Relaxed structures from a DFT study of these cases:
- (benzene)(1,3-cyclohexadiene)ruthenium adsorbed on a full inhibitor layer of aniline (bound by aniline → C6H6N* + ½ H2; 4.5 per nm²) on bare TiN(100)
- the reaction [C6H6N]* + Ru(C6H6)(chd) → [C6H6N]Ru(C6H6)* + chd (Ru(C6H6)(chd) = (benzene)(1,3-cyclohexadiene)ruthenium) at a full inhibitor layer of aniline (bound by aniline → C6H6N* + ½ H2; 4.5 per nm²) on bare TiN(100)
- the reaction Ru(C6H6)(chd) → Ru(chd)* + C6H6* (Ru(C6H6)(chd) = (benzene)(1,3-cyclohexadiene)ruthenium) at a full inhibitor layer of aniline (bound by aniline → C6H6N* + ½ H2; 4.5 per nm²) on bare TiN(100)
- (benzene)(1,3-cyclohexadiene)ruthenium adsorbed on a full inhibitor layer of aniline (bound by aniline → C6H6N* + ½ H2; 4.5 per nm²), less one molecule per cell, on bare TiN(100)
- the reaction [C6H6N]* + Ru(C6H6)(chd) → [C6H6N]Ru(C6H6)* + chd (Ru(C6H6)(chd) = (benzene)(1,3-cyclohexadiene)ruthenium) at a full inhibitor layer of aniline (bound by aniline → C6H6N* + ½ H2; 4.5 per nm²), less one molecule per cell, on bare TiN(100)
- the reaction Ru(C6H6)(chd) → Ru(chd)* + C6H6* (Ru(C6H6)(chd) = (benzene)(1,3-cyclohexadiene)ruthenium) at a full inhibitor layer of aniline (bound by aniline → C6H6N* + ½ H2; 4.5 per nm²), less one molecule per cell, on bare TiN(100)

They can include metastable forms and reference structures, such as a clean host or a free molecule. Learned potentials proposed many of the starting structures, and made any amorphous part.

A slab (C60H62N88RuTi80), relaxed in r2SCAN+rVV10 with the first 80 atoms held:
291
Lattice="13.3585 0 0 0 13.3585 0 0 0 32.5" pbc="T T F"
N 0 0 6
N 6.679 0 6
Ti 4.676 0.668 6
Ti 11.355 0.668 6
N 2.672 1.336 6
N 9.351 1.336 6
Ti 0.668 2.004 6
Ti 7.347 2.004 6
N 5.343 2.672 6
N 12.023 2.672 6
Ti 3.34 3.34 6
Ti 10.019 3.34 6
N 1.336 4.008 6
N 8.015 4.008 6
Ti 6.011 4.676 6
Ti 12.691 4.676 6
N 4.008 5.343 6
N 10.687 5.343 6
Ti 2.004 6.011 6
Ti 8.683 6.011 6
N 0 6.679 6
N 6.679 6.679 6
Ti 4.676 7.347 6
Ti 11.355 7.347 6
N 2.672 8.015 6
N 9.351 8.015 6
Ti 0.668 8.683 6
Ti 7.347 8.683 6
N 5.343 9.351 6
N 12.023 9.351 6
Ti 3.34 10.019 6
Ti 10.019 10.019 6
N 1.336 10.687 6
N 8.015 10.687 6
Ti 6.011 11.355 6
Ti 12.691 11.355 6
N 4.008 12.023 6
N 10.687 12.023 6
Ti 2.004 12.691 6
Ti 8.683 12.691 6
Ti 0 0 8.112
Ti 6.679 0 8.112
N 4.676 0.668 8.112
N 11.355 0.668 8.112
Ti 2.672 1.336 8.112
Ti 9.351 1.336 8.112
N 0.668 2.004 8.112
N 7.347 2.004 8.112
Ti 5.343 2.672 8.112
Ti 12.023 2.672 8.112
N 3.34 3.34 8.112
N 10.019 3.34 8.112
Ti 1.336 4.008 8.112
Ti 8.015 4.008 8.112
N 6.011 4.676 8.112
N 12.691 4.676 8.112
Ti 4.008 5.343 8.112
Ti 10.687 5.343 8.112
N 2.004 6.011 8.112
N 8.683 6.011 8.112
Ti 0 6.679 8.112
Ti 6.679 6.679 8.112
N 4.676 7.347 8.112
N 11.355 7.347 8.112
Ti 2.672 8.015 8.112
Ti 9.351 8.015 8.112
N 0.668 8.683 8.112
N 7.347 8.683 8.112
Ti 5.343 9.351 8.112
Ti 12.023 9.351 8.112
N 3.34 10.019 8.112
N 10.019 10.019 8.112
Ti 1.336 10.687 8.112
Ti 8.015 10.687 8.112
N 6.011 11.355 8.112
N 12.691 11.355 8.112
Ti 4.008 12.023 8.112
Ti 10.687 12.023 8.112
N 2.004 12.691 8.112
N 8.683 12.691 8.112
Ti 4.7 0.652 10.221
Ti 11.38 0.651 10.222
N 2.679 1.33 10.237
N 9.358 1.329 10.237
Ti 0.67 2.002 10.231
Ti 7.35 2.003 10.231
N 5.338 2.678 10.241
N 12.018 2.677 10.241
Ti 3.311 3.355 10.222
Ti 9.99 3.354 10.222
Ti 6.057 4.686 10.23
Ti 12.735 4.686 10.228
N 4.008 5.343 10.249
N 10.687 5.343 10.248
Ti 1.961 6.006 10.221
Ti 8.64 6.004 10.221
Ti 4.698 7.331 10.223
Ti 11.378 7.331 10.221
N 2.678 8.009 10.237
N 9.357 8.009 10.237
Ti 0.671 8.682 10.231
Ti 7.349 8.682 10.231
N 5.338 9.357 10.241
N 12.018 9.357 10.242
Ti 3.311 10.033 10.222
Ti 9.99 10.034 10.223
Ti 6.057 11.365 10.229
Ti 12.735 11.366 10.23
N 4.008 12.022 10.248
N 10.687 12.022 10.249
Ti 1.961 12.685 10.221
Ti 8.641 12.684 10.222
N 6.677 0.006 10.259
N 13.356 0.006 10.259
N 1.339 4.002 10.254
N 8.018 4.002 10.255
N 6.676 6.685 10.259
N 13.356 6.686 10.258
N 1.338 10.681 10.255
N 8.018 10.681 10.255
Ti 2.664 1.342 12.224
Ti 9.342 1.342 12.225
Ti 5.353 2.663 12.225
Ti 12.032 2.663 12.224
Ti 4.001 5.346 12.238
Ti 10.68 5.345 12.238
Ti 2.658 8.021 12.229
Ti 9.342 8.021 12.225
Ti 5.353 9.343 12.223
Ti 12.032 9.343 12.225
Ti 4.002 12.026 12.237
Ti 10.681 12.025 12.238
N 4.647 0.669 12.327
N 11.327 0.668 12.328
N 0.672 2.006 12.331
N 7.351 2.006 12.33
N 3.362 3.332 12.334
N 10.041 3.331 12.333
N 6.006 4.679 12.344
N 12.684 4.679 12.339
N 2.014 6.017 12.323
N 8.695 6.015 12.324
N 4.646 7.348 12.327
N 11.324 7.348 12.325
N 0.67 8.685 12.33
N 7.35 8.685 12.331
N 3.363 10.013 12.329
N 10.04 10.011 12.336
N 6.005 11.358 12.342
N 12.686 11.359 12.343
N 2.017 12.696 12.325
N 8.695 12.695 12.325
Ti 1.37 4.004 12.532
Ti 8.05 4.001 12.536
Ti 6.651 6.666 12.523
Ti 13.328 6.667 12.519
Ti 1.371 10.685 12.528
Ti 8.049 10.682 12.536
Ti 6.651 13.347 12.521
Ti 13.331 13.348 12.527
H 9.579 1.76 14.431
H 9.547 8.44 14.445
H 3.001 8.506 14.367
N 6.591 0.174 14.49
N 13.279 0.176 14.495
H 2.862 1.771 14.452
N 8.124 4.032 14.499
N 1.435 4.057 14.49
N 13.255 6.845 14.486
N 6.593 6.854 14.491
N 1.448 10.705 14.495
N 8.11 10.72 14.499
H 5.179 4.576 14.625
H 11.834 4.566 14.609
H 5.116 11.289 14.618
H 11.812 11.288 14.613
H 0.487 0.976 14.776
H 7.161 0.971 14.77
H 1.042 4.946 14.799
H 7.732 4.915 14.824
H 0.456 7.648 14.771
H 7.145 7.664 14.769
H 1.04 11.569 14.846
H 7.716 11.604 14.817
C 2.53 8.69 15.331
C 9.18 2.032 15.407
C 2.485 2.071 15.43
C 9.151 8.719 15.421
C 11.888 5.119 15.543
C 1.783 9.87 15.526
C 8.466 3.237 15.56
C 1.779 3.282 15.565
C 5.243 5.124 15.56
C 5.966 6.333 15.601
C 12.607 6.329 15.587
C 8.443 9.928 15.566
C 5.196 11.835 15.555
C 11.898 11.823 15.554
C 5.951 13.024 15.598
C 12.652 13.012 15.605
H 3.388 6.922 16.18
H 10.053 0.307 16.325
H 9.999 6.986 16.346
H 3.359 0.363 16.377
C 2.827 7.827 16.376
C 9.51 1.229 16.49
C 2.822 1.292 16.527
C 9.466 7.915 16.506
H 10.862 3.605 16.648
H 4.205 3.618 16.666
C 4.714 4.571 16.718
C 11.361 4.563 16.701
H 10.828 10.331 16.65
H 4.117 10.356 16.659
C 4.656 11.293 16.713
C 11.365 11.269 16.71
C 6.09 0.306 16.846
C 6.081 6.982 16.847
C 12.709 6.981 16.832
C 12.801 0.28 16.86
H -0.001 1.208 16.919
H 6.643 1.236 16.897
C 8.128 3.61 16.881
C 1.446 3.683 16.878
H 6.608 7.928 16.896
H 13.227 7.931 16.88
C 1.406 10.169 16.855
C 8.098 10.307 16.884
H 7.599 4.544 17.04
H 0.917 4.619 17.018
H 0.853 11.084 17.045
H 7.572 11.243 17.037
C 2.429 8.136 17.67
C 9.161 1.616 17.779
C 2.485 1.708 17.81
C 9.114 8.308 17.792
C 4.858 5.213 17.944
C 11.499 5.204 17.927
C 1.735 9.324 17.9
C 4.822 11.925 17.942
C 11.539 11.889 17.943
C 8.476 2.817 17.96
C 1.799 2.911 17.97
C 5.542 6.426 17.994
C 12.171 6.423 17.978
C 8.436 9.514 17.967
C 5.541 13.119 17.993
C 12.259 13.081 18.005
H 2.663 7.455 18.479
H 9.423 0.989 18.622
H 9.363 7.68 18.638
H 2.747 1.102 18.666
H 4.445 4.768 18.841
H 11.088 4.756 18.823
H 11.12 11.446 18.838
H 4.388 11.499 18.838
H 5.673 0.279 18.937
H 5.66 6.947 18.939
H 12.276 6.952 18.92
H 1.445 9.592 18.91
H 12.407 0.222 18.956
H 8.202 3.14 18.958
H 1.53 3.252 18.964
H 8.16 9.842 18.963
H 2.063 12.035 18.984
H 4.238 9.148 19.65
C 1.889 12.226 20.038
H 0.112 10.952 20.254
H 3.71 13.295 20.418
C 4.012 9.351 20.69
C 0.808 11.624 20.744
H 2.298 8.015 20.766
H 5.573 10.835 20.912
C 2.773 12.982 20.874
C 2.912 8.718 21.317
H 1.879 1.513 21.384
C 4.772 10.303 21.41
Ru 2.658 10.933 21.548
C 2.208 0.595 21.891
C 0.812 11.893 22.15
H 0.127 0.537 22.545
H 3.001 0.895 22.58
C 2.593 9.027 22.662
C 1.046 13.304 22.653
C 4.482 10.58 22.777
H 0.122 11.304 22.751
H 1.725 8.579 23.127
H 5.065 11.313 23.318
C 3.396 9.941 23.4
H 1.262 13.268 23.724
H 3.136 10.184 24.421

A slab (C60H62N88RuTi80), relaxed in r2SCAN+rVV10 with the first 80 atoms held:
291
Lattice="13.3585 0 0 0 13.3585 0 0 0 32.5" pbc="T T F"
N 0 0 6
N 6.679 0 6
Ti 4.676 0.668 6
Ti 11.355 0.668 6
N 2.672 1.336 6
N 9.351 1.336 6
Ti 0.668 2.004 6
Ti 7.347 2.004 6
N 5.343 2.672 6
N 12.023 2.672 6
Ti 3.34 3.34 6
Ti 10.019 3.34 6
N 1.336 4.008 6
N 8.015 4.008 6
Ti 6.011 4.676 6
Ti 12.691 4.676 6
N 4.008 5.343 6
N 10.687 5.343 6
Ti 2.004 6.011 6
Ti 8.683 6.011 6
N 0 6.679 6
N 6.679 6.679 6
Ti 4.676 7.347 6
Ti 11.355 7.347 6
N 2.672 8.015 6
N 9.351 8.015 6
Ti 0.668 8.683 6
Ti 7.347 8.683 6
N 5.343 9.351 6
N 12.023 9.351 6
Ti 3.34 10.019 6
Ti 10.019 10.019 6
N 1.336 10.687 6
N 8.015 10.687 6
Ti 6.011 11.355 6
Ti 12.691 11.355 6
N 4.008 12.023 6
N 10.687 12.023 6
Ti 2.004 12.691 6
Ti 8.683 12.691 6
Ti 0 0 8.112
Ti 6.679 0 8.112
N 4.676 0.668 8.112
N 11.355 0.668 8.112
Ti 2.672 1.336 8.112
Ti 9.351 1.336 8.112
N 0.668 2.004 8.112
N 7.347 2.004 8.112
Ti 5.343 2.672 8.112
Ti 12.023 2.672 8.112
N 3.34 3.34 8.112
N 10.019 3.34 8.112
Ti 1.336 4.008 8.112
Ti 8.015 4.008 8.112
N 6.011 4.676 8.112
N 12.691 4.676 8.112
Ti 4.008 5.343 8.112
Ti 10.687 5.343 8.112
N 2.004 6.011 8.112
N 8.683 6.011 8.112
Ti 0 6.679 8.112
Ti 6.679 6.679 8.112
N 4.676 7.347 8.112
N 11.355 7.347 8.112
Ti 2.672 8.015 8.112
Ti 9.351 8.015 8.112
N 0.668 8.683 8.112
N 7.347 8.683 8.112
Ti 5.343 9.351 8.112
Ti 12.023 9.351 8.112
N 3.34 10.019 8.112
N 10.019 10.019 8.112
Ti 1.336 10.687 8.112
Ti 8.015 10.687 8.112
N 6.011 11.355 8.112
N 12.691 11.355 8.112
Ti 4.008 12.023 8.112
Ti 10.687 12.023 8.112
N 2.004 12.691 8.112
N 8.683 12.691 8.112
Ti 4.7 0.652 10.222
Ti 11.38 0.652 10.222
N 2.679 1.33 10.237
N 9.358 1.33 10.237
Ti 0.67 2.003 10.231
Ti 7.35 2.004 10.231
N 5.339 2.678 10.242
N 12.018 2.678 10.241
Ti 3.311 3.355 10.222
Ti 9.99 3.354 10.222
Ti 6.057 4.687 10.23
Ti 12.735 4.686 10.229
N 4.008 5.344 10.249
N 10.687 5.343 10.248
Ti 1.961 6.006 10.221
Ti 8.64 6.005 10.221
Ti 4.699 7.331 10.223
Ti 11.379 7.331 10.221
N 2.678 8.009 10.237
N 9.357 8.009 10.237
Ti 0.671 8.683 10.231
Ti 7.35 8.682 10.231
N 5.338 9.357 10.241
N 12.018 9.358 10.242
Ti 3.311 10.033 10.222
Ti 9.991 10.034 10.223
Ti 6.057 11.366 10.229
Ti 12.735 11.367 10.23
N 4.008 12.023 10.248
N 10.687 12.023 10.248
Ti 1.961 12.685 10.221
Ti 8.641 12.684 10.222
N 6.677 0.007 10.259
N 13.356 0.007 10.26
N 1.339 4.002 10.254
N 8.018 4.002 10.255
N 6.676 6.686 10.259
N 13.356 6.686 10.258
N 1.339 10.682 10.255
N 8.018 10.681 10.255
Ti 2.664 1.343 12.225
Ti 9.343 1.342 12.225
Ti 5.353 2.664 12.225
Ti 12.032 2.663 12.224
Ti 4.001 5.346 12.238
Ti 10.68 5.345 12.238
Ti 2.66 8.021 12.228
Ti 9.343 8.022 12.225
Ti 5.353 9.343 12.223
Ti 12.033 9.344 12.225
Ti 4.003 12.026 12.237
Ti 10.681 12.025 12.238
N 4.647 0.669 12.328
N 11.327 0.669 12.328
N 0.672 2.007 12.331
N 7.351 2.007 12.329
N 3.361 3.333 12.334
N 10.041 3.332 12.334
N 6.006 4.68 12.344
N 12.684 4.68 12.339
N 2.015 6.018 12.322
N 8.695 6.016 12.324
N 4.646 7.348 12.328
N 11.324 7.348 12.326
N 0.67 8.687 12.33
N 7.351 8.686 12.331
N 3.362 10.014 12.33
N 10.04 10.011 12.336
N 6.005 11.359 12.342
N 12.685 11.36 12.344
N 2.017 12.697 12.325
N 8.695 12.696 12.324
Ti 1.37 4.005 12.531
Ti 8.05 4.002 12.535
Ti 6.651 6.668 12.523
Ti 13.328 6.669 12.518
Ti 1.371 10.686 12.528
Ti 8.049 10.682 12.536
Ti 6.651 13.348 12.519
Ti 13.331 13.349 12.528
H 9.586 1.772 14.435
H 2.989 8.506 14.374
N 6.597 0.182 14.489
N 13.28 0.18 14.496
H 2.866 1.78 14.454
N 8.121 4.036 14.499
N 1.431 4.06 14.49
N 6.596 6.86 14.492
N 13.259 6.853 14.486
H 9.545 8.445 14.451
N 1.447 10.71 14.495
N 8.11 10.725 14.499
H 5.171 4.589 14.626
H 11.828 4.582 14.613
H 5.122 11.3 14.619
H 11.81 11.294 14.617
H 0.489 0.98 14.776
H 7.17 0.978 14.768
H 1.036 4.948 14.799
H 7.725 4.917 14.822
H 0.464 7.654 14.769
H 7.151 7.668 14.769
H 1.04 11.577 14.842
H 7.716 11.611 14.814
C 2.527 8.699 15.34
C 9.185 2.042 15.411
C 2.487 2.077 15.43
C 9.152 8.728 15.426
C 11.884 5.136 15.546
C 1.783 9.881 15.53
C 8.464 3.244 15.562
C 1.776 3.286 15.565
C 5.237 5.138 15.561
C 5.965 6.343 15.602
C 12.61 6.342 15.588
C 8.443 9.937 15.569
C 5.199 11.848 15.554
C 11.9 11.829 15.559
C 5.955 13.036 15.596
C 12.655 13.017 15.607
H 3.387 6.936 16.196
H 10.067 0.324 16.333
H 3.366 0.373 16.378
H 10.004 7 16.357
C 2.829 7.843 16.389
C 9.518 1.244 16.496
C 2.826 1.3 16.527
C 9.47 7.929 16.515
H 4.191 3.638 16.668
H 10.85 3.629 16.654
C 4.705 4.588 16.72
C 11.356 4.584 16.705
H 10.833 10.337 16.657
H 4.114 10.373 16.659
C 4.654 11.31 16.712
C 11.371 11.274 16.716
C 6.094 0.319 16.844
C 6.086 6.991 16.848
C 12.718 6.995 16.832
C 12.809 0.284 16.862
H 0.007 1.212 16.92
H 6.649 1.249 16.894
C 8.123 3.617 16.881
C 1.439 3.685 16.878
H 6.617 7.935 16.897
H 13.241 7.942 16.879
C 1.41 10.189 16.859
C 8.099 10.32 16.885
H 7.588 4.548 17.038
H 0.906 4.619 17.018
H 0.859 11.105 17.045
H 7.571 11.256 17.035
C 2.434 8.16 17.683
C 9.166 1.63 17.783
C 2.486 1.715 17.81
C 9.118 8.326 17.8
C 4.853 5.229 17.945
C 11.497 5.226 17.93
C 1.742 9.349 17.908
C 4.817 11.946 17.939
C 11.55 11.893 17.949
C 8.474 2.828 17.962
C 1.795 2.915 17.97
C 5.544 6.438 17.995
C 12.178 6.441 17.98
C 8.439 9.532 17.97
C 5.54 13.137 17.99
C 12.271 13.084 18.009
H 2.671 7.484 18.495
H 9.432 1.007 18.628
H 9.37 7.702 18.648
H 2.751 1.11 18.667
H 4.438 4.787 18.843
H 11.084 4.781 18.827
H 11.135 11.449 18.846
H 4.377 11.524 18.835
H 5.67 0.299 18.933
H 5.665 6.959 18.94
H 12.287 6.97 18.921
H 1.454 9.624 18.917
H 12.422 0.226 18.959
H 8.197 3.152 18.959
H 1.523 3.255 18.964
H 8.162 9.862 18.966
H 2.05 12.061 19.021
H 4.269 9.193 19.613
C 1.902 12.242 20.081
H 0.141 10.952 20.332
H 3.724 13.322 20.426
C 4.065 9.386 20.66
H 2.365 8.036 20.764
C 0.844 11.627 20.809
H 5.612 10.887 20.855
C 2.799 12.999 20.901
C 2.986 8.738 21.307
H 1.897 1.516 21.447
C 4.83 10.341 21.368
Ru 2.718 10.947 21.559
C 2.252 0.6 21.939
C 0.885 11.883 22.217
H 3.061 0.906 22.606
H 0.195 0.515 22.661
C 2.695 9.034 22.661
C 4.568 10.61 22.743
C 1.122 13.289 22.73
H 0.219 11.28 22.832
H 1.841 8.576 23.142
H 5.152 11.35 23.273
C 3.504 9.954 23.387
H 1.374 13.242 23.793
H 3.261 10.192 24.414

A slab (C54H56N87RuTi80), relaxed in r2SCAN+rVV10 with the first 80 atoms held:
278
Lattice="13.3585 0 0 0 13.3585 0 0 0 30" pbc="T T F"
N 0 0 6
N 6.679 0 6
Ti 4.676 0.668 6
Ti 11.355 0.668 6
N 2.672 1.336 6
N 9.351 1.336 6
Ti 0.668 2.004 6
Ti 7.347 2.004 6
N 5.343 2.672 6
N 12.023 2.672 6
Ti 3.34 3.34 6
Ti 10.019 3.34 6
N 1.336 4.008 6
N 8.015 4.008 6
Ti 6.011 4.676 6
Ti 12.691 4.676 6
N 4.008 5.343 6
N 10.687 5.343 6
Ti 2.004 6.011 6
Ti 8.683 6.011 6
N 0 6.679 6
N 6.679 6.679 6
Ti 4.676 7.347 6
Ti 11.355 7.347 6
N 2.672 8.015 6
N 9.351 8.015 6
Ti 0.668 8.683 6
Ti 7.347 8.683 6
N 5.343 9.351 6
N 12.023 9.351 6
Ti 3.34 10.019 6
Ti 10.019 10.019 6
N 1.336 10.687 6
N 8.015 10.687 6
Ti 6.011 11.355 6
Ti 12.691 11.355 6
N 4.008 12.023 6
N 10.687 12.023 6
Ti 2.004 12.691 6
Ti 8.683 12.691 6
Ti 0 0 8.112
Ti 6.679 0 8.112
N 4.676 0.668 8.112
N 11.355 0.668 8.112
Ti 2.672 1.336 8.112
Ti 9.351 1.336 8.112
N 0.668 2.004 8.112
N 7.347 2.004 8.112
Ti 5.343 2.672 8.112
Ti 12.023 2.672 8.112
N 3.34 3.34 8.112
N 10.019 3.34 8.112
Ti 1.336 4.008 8.112
Ti 8.015 4.008 8.112
N 6.011 4.676 8.112
N 12.691 4.676 8.112
Ti 4.008 5.343 8.112
Ti 10.687 5.343 8.112
N 2.004 6.011 8.112
N 8.683 6.011 8.112
Ti 0 6.679 8.112
Ti 6.679 6.679 8.112
N 4.676 7.347 8.112
N 11.355 7.347 8.112
Ti 2.672 8.015 8.112
Ti 9.351 8.015 8.112
N 0.668 8.683 8.112
N 7.347 8.683 8.112
Ti 5.343 9.351 8.112
Ti 12.023 9.351 8.112
N 3.34 10.019 8.112
N 10.019 10.019 8.112
Ti 1.336 10.687 8.112
Ti 8.015 10.687 8.112
N 6.011 11.355 8.112
N 12.691 11.355 8.112
Ti 4.008 12.023 8.112
Ti 10.687 12.023 8.112
N 2.004 12.691 8.112
N 8.683 12.691 8.112
N 13.357 0.008 10.241
Ti 4.693 0.654 10.226
Ti 11.345 0.658 10.236
N 2.678 1.33 10.249
N 9.352 1.332 10.244
Ti 0.684 2.031 10.216
Ti 7.356 1.989 10.234
N 5.343 2.676 10.242
N 12.015 2.676 10.242
Ti 3.32 3.346 10.226
Ti 9.991 3.364 10.233
N 1.339 4.009 10.249
Ti 6.054 4.689 10.231
Ti 12.717 4.684 10.22
N 4.008 5.343 10.245
N 10.684 5.346 10.248
Ti 1.961 6.002 10.225
Ti 8.646 6.003 10.221
Ti 4.697 7.332 10.22
Ti 11.384 7.327 10.225
N 2.677 8.007 10.236
N 9.359 8.011 10.246
Ti 0.676 8.688 10.227
Ti 7.347 8.678 10.227
N 12.016 9.349 10.237
N 5.338 9.358 10.241
Ti 3.31 10.033 10.223
Ti 9.988 10.046 10.224
Ti 12.725 11.341 10.22
Ti 6.053 11.366 10.237
N 4.015 12.02 10.247
N 10.688 12.024 10.245
Ti 1.992 12.678 10.227
Ti 8.65 12.68 10.223
N 6.677 0.001 10.26
N 8.016 3.999 10.257
N 0 6.686 10.255
N 6.678 6.684 10.258
N 1.337 10.685 10.255
N 8.014 10.681 10.258
Ti 9.352 1.333 12.247
Ti 5.351 2.655 12.223
Ti 12.03 2.663 12.225
Ti 4.002 5.352 12.238
Ti 2.656 8.027 12.227
Ti 9.351 8.016 12.228
Ti 5.35 9.338 12.219
Ti 12.04 9.343 12.223
Ti 3.991 12.032 12.244
Ti 13.352 13.357 12.229
N 4.647 0.667 12.331
Ti 2.654 1.348 12.268
N 0.66 1.992 12.316
N 7.349 1.988 12.318
N 3.365 3.341 12.343
N 10.032 3.339 12.349
N 6.008 4.68 12.331
N 12.674 4.668 12.307
Ti 10.684 5.363 12.267
N 8.694 6.021 12.326
N 4.65 7.351 12.328
N 11.348 7.358 12.322
N 0.673 8.693 12.322
N 7.35 8.678 12.322
N 3.355 10.016 12.338
N 10.031 10.003 12.32
N 12.681 11.36 12.346
Ti 10.69 12.036 12.253
N 1.999 12.702 12.345
N 8.704 12.691 12.331
N 11.36 0.672 12.391
N 2.011 6.019 12.354
N 6.013 11.346 12.356
Ti 1.366 4.005 12.487
Ti 8.034 3.997 12.512
Ti 13.35 6.648 12.485
Ti 6.66 6.679 12.501
Ti 1.35 10.69 12.523
Ti 8.053 10.677 12.535
Ti 6.66 13.342 12.544
H 10.796 10.956 14.246
H 9.768 1.975 14.434
H 2.919 8.563 14.369
N 6.549 0.18 14.497
N 1.234 3.91 14.451
N 7.937 3.939 14.473
H 4.928 4.772 14.454
N 13.255 6.702 14.48
N 6.602 6.873 14.495
N 1.359 10.75 14.509
N 8.135 10.66 14.521
H 3.102 2.021 14.567
H 11.137 5.051 14.584
H 5.174 11.217 14.556
H 7.088 0.987 14.807
H 0.629 4.663 14.79
H 7.335 4.693 14.794
H 7.228 7.609 14.814
H 0.658 7.262 14.866
H 7.207 10.593 14.935
H 0.972 11.616 14.877
C 2.202 1.801 15.148
C 11.015 6.001 15.119
C 1.194 2.79 15.233
C 12.114 6.877 15.232
C 10.403 11.221 15.223
C 2.474 8.753 15.343
C 9.241 2.1 15.379
C 5.022 5.26 15.421
C 8.329 3.161 15.53
C 1.718 9.924 15.54
C 9.034 11.011 15.494
C 5.19 11.766 15.494
C 5.897 6.362 15.556
C 5.871 13 15.562
H 9.021 5.548 15.732
C 9.843 6.238 15.831
H 2.984 13.313 15.916
C 2.17 0.671 15.96
H 12.344 11.706 15.956
C 0.134 2.564 16.135
C 11.992 7.964 16.117
H 12.706 3.311 16.212
H 3.392 7.026 16.194
H 12.833 8.641 16.226
C 11.302 11.564 16.221
H 10.269 0.466 16.288
C 9.577 1.281 16.446
H 3.706 3.867 16.37
C 2.819 7.92 16.396
C 4.369 4.713 16.518
H 4.147 10.229 16.557
C 4.616 11.202 16.628
C 9.736 7.333 16.678
C 5.86 0.312 16.802
C 7.84 3.41 16.833
C 10.825 8.186 16.825
C 8.628 11.169 16.839
C 1.125 0.485 16.859
H 6.35 1.275 16.871
C 0.103 1.432 16.929
C 6.048 6.897 16.854
C 1.348 10.213 16.871
H 7.162 4.243 16.987
H 6.676 7.773 16.983
H 7.58 11.029 17.088
H 0.756 11.099 17.058
H 8.828 7.499 17.244
H 0.399 5.604 17.256
H 10.759 9.043 17.484
C 10.884 11.707 17.537
H 1.134 12.997 17.532
H 12.637 1.293 17.62
C 9.051 1.516 17.709
C 2.457 8.238 17.698
C 4.564 5.236 17.792
C 9.535 11.498 17.83
C 4.65 11.864 17.849
C 8.205 2.606 17.896
C 5.408 6.335 17.944
C 1.722 9.398 17.923
C 5.264 13.113 17.918
H 11.205 3.165 17.989
H 1.569 3.642 18.289
C 0.56 5.566 18.328
H 11.586 11.976 18.318
H 9.329 0.884 18.542
H 2.735 7.587 18.515
H 4.055 4.809 18.646
H 10.13 5.36 18.7
H 12.938 7.464 18.701
H 4.197 11.414 18.725
H 9.181 11.603 18.85
H 5.286 0.3 18.856
H 7.82 2.831 18.885
C 1.245 4.468 18.91
H 5.557 6.771 18.926
H 1.422 9.663 18.931
C 11.153 3.45 19.033
C 0.111 6.633 19.146
C 10.543 4.673 19.431
H 12.415 1.897 19.826
Ru 12.616 4.713 19.888
C 11.779 2.735 20.107
C 1.418 4.41 20.315
C 0.269 6.554 20.546
H 1.878 3.535 20.759
C 10.685 4.966 20.826
C 0.934 5.444 21.148
H 10.409 5.974 21.132
H 13.203 7.325 21.177
H 10.266 1.786 21.313
C 11.04 2.56 21.42
C 10.418 3.892 21.862
H 9.336 3.785 22.022
H 11.736 2.192 22.178
H 1.045 5.386 22.222
H 10.838 4.21 22.82
